Relaxed structures: InAs0.75P0.25/In0.25Al0.75Sb on InP0.625Sb0.375(001)

Each layer is strained to the substrate's lattice, and an alloy is one quasirandom cell.

Bulk InAs0.75P0.25, strained in its (001) plane (12 As, 16 In and 4 P atoms), relaxed in r2SCAN+rVV10:
32
Lattice="8.6635 0 0 0 8.6635 0 0 0 11.8634" pbc="T T T"
In 4.34 0 0.73
In 8.655 8.658 0.741
In 4.38 4.332 0.767
In 8.613 4.338 0.777
As 2.172 4.341 2.233
P 6.49 4.341 2.237
As 2.173 8.654 2.238
As 6.491 8.655 2.242
In 2.169 2.169 3.731
In 6.494 2.21 3.674
In 6.456 6.455 3.711
In 2.212 6.494 3.768
As 4.354 2.172 5.208
As 8.641 2.172 5.203
P 4.356 6.49 5.204
As 8.644 6.491 5.197
In 8.617 4.335 6.708
In 4.378 4.374 6.672
In 4.384 8.62 6.662
In 8.612 8.66 6.697
As 2.174 4.338 8.138
P 6.489 4.338 8.147
As 2.174 8.657 8.138
P 6.489 8.657 8.146
In 2.171 2.172 9.638
In 6.491 2.166 9.555
In 2.165 6.492 9.648
In 6.497 6.498 9.566
As 4.355 2.175 11.108
As 8.638 2.175 11.109
As 4.356 6.489 11.109
As 8.639 6.489 11.11

Bulk In0.25Al0.75Sb, strained in its (001) plane (12 Al, 4 In and 16 Sb atoms), relaxed in r2SCAN+rVV10:
32
Lattice="8.6635 0 0 0 8.6635 0 0 0 12.752" pbc="T T T"
Al 4.376 4.349 0.776
Al 8.616 4.353 0.775
Al 4.385 8.645 0.775
In 8.614 8.643 0.776
Sb 2.162 4.333 2.235
Sb 2.251 8.662 2.314
Sb 6.496 4.343 2.412
Sb 6.415 8.656 2.492
In 2.175 2.188 4.008
Al 6.485 2.184 4.009
In 2.176 6.476 4.011
Al 6.486 6.482 4.005
Sb 8.57 6.497 5.636
Sb 4.413 2.175 5.67
Sb 8.581 2.167 5.653
Sb 4.425 6.488 5.653
Al 4.368 4.342 7.194
Al 8.622 4.342 7.194
Al 4.371 8.653 7.196
Al 8.625 8.653 7.195
Sb 2.173 4.412 8.676
Sb 2.167 8.582 8.694
Sb 6.497 0.001 8.806
Sb 6.485 4.331 8.788
In 2.187 2.175 10.343
Al 6.479 2.177 10.34
Al 2.186 6.485 10.336
Al 6.483 6.487 10.34
Sb 8.57 2.25 11.934
Sb 8.657 6.415 11.854
Sb 4.346 6.497 11.932
Sb 4.429 2.164 12.012

A superlattice of the two layers (17 Al, 18 As, 31 In, 6 P and 24 Sb atoms), relaxed in r2SCAN:
96
Lattice="8.6635 0 0 0 8.6635 0 0 0 36.9189" pbc="T T T"
In 4.35 0.006 0.722
In 8.645 8.654 0.738
In 4.398 4.327 0.816
In 8.594 4.343 0.791
As 2.164 4.34 2.239
As 2.174 8.656 2.226
P 6.498 4.342 2.285
As 6.49 8.656 2.259
In 2.167 2.166 3.738
In 6.497 2.204 3.705
In 6.457 6.463 3.741
In 2.213 6.498 3.771
As 4.347 2.171 5.223
As 8.648 2.171 5.22
P 4.35 6.492 5.22
As 8.652 6.494 5.211
In 8.619 4.337 6.721
In 4.376 4.374 6.69
In 4.381 8.62 6.678
In 8.614 8.66 6.71
As 2.172 4.338 8.157
P 6.491 4.339 8.162
As 2.171 8.657 8.15
P 6.492 8.656 8.154
In 6.495 2.161 9.568
In 6.501 6.502 9.579
In 2.166 2.167 9.65
In 2.162 6.496 9.659
As 4.355 2.161 11.111
As 8.64 2.169 11.13
As 4.355 6.503 11.111
As 8.64 6.494 11.129
In 4.339 0 12.619
In 4.378 4.332 12.6
In 8.656 8.657 12.635
In 8.615 4.338 12.652
As 2.193 4.34 14.084
P 6.469 4.34 14.078
As 2.175 8.654 14.14
As 6.489 8.656 14.137
In 6.471 2.232 15.54
In 2.194 2.189 15.608
In 6.441 6.432 15.571
In 2.23 6.472 15.642
As 8.637 2.274 17.041
As 8.637 6.39 17.043
As 4.364 2.176 17.141
P 4.368 6.483 17.128
In 8.611 0.001 18.427
Al 8.627 4.332 18.411
Al 4.366 4.386 18.395
Al 4.382 8.605 18.361
Sb 2.168 4.342 19.863
Sb 2.27 8.653 19.922
Sb 6.49 4.331 20.018
Sb 6.387 0 20.099
In 2.19 2.184 21.606
Al 6.47 2.186 21.615
In 2.176 6.479 21.628
Al 6.485 6.477 21.593
Sb 8.582 2.164 23.236
Sb 8.561 6.499 23.232
Sb 4.413 2.173 23.282
Sb 4.434 6.489 23.253
Al 4.368 4.344 24.792
Al 8.621 4.339 24.779
Al 4.371 8.649 24.793
Al 8.622 8.656 24.782
Sb 2.169 4.413 26.262
Sb 2.163 8.582 26.278
Sb 6.499 0.002 26.391
Sb 6.488 4.33 26.375
In 2.185 2.174 27.926
Al 6.481 2.174 27.921
Al 2.184 6.487 27.915
Al 6.485 6.489 27.919
Sb 8.657 6.42 29.428
Sb 8.567 2.244 29.515
Sb 4.346 6.501 29.503
Sb 4.432 2.16 29.588
Al 4.381 4.351 31.089
Al 8.609 4.356 31.088
Al 4.382 8.643 31.105
In 8.616 8.64 31.112
Sb 2.161 4.332 32.528
Sb 2.255 0.001 32.649
Sb 6.496 4.353 32.726
Sb 6.41 8.648 32.82
In 2.172 2.21 34.324
Al 6.489 2.191 34.312
In 2.182 6.456 34.319
Al 6.481 6.476 34.342
Sb 4.421 2.204 35.948
Sb 8.573 2.183 35.94
Sb 8.584 6.482 35.93
Sb 4.413 6.461 35.965
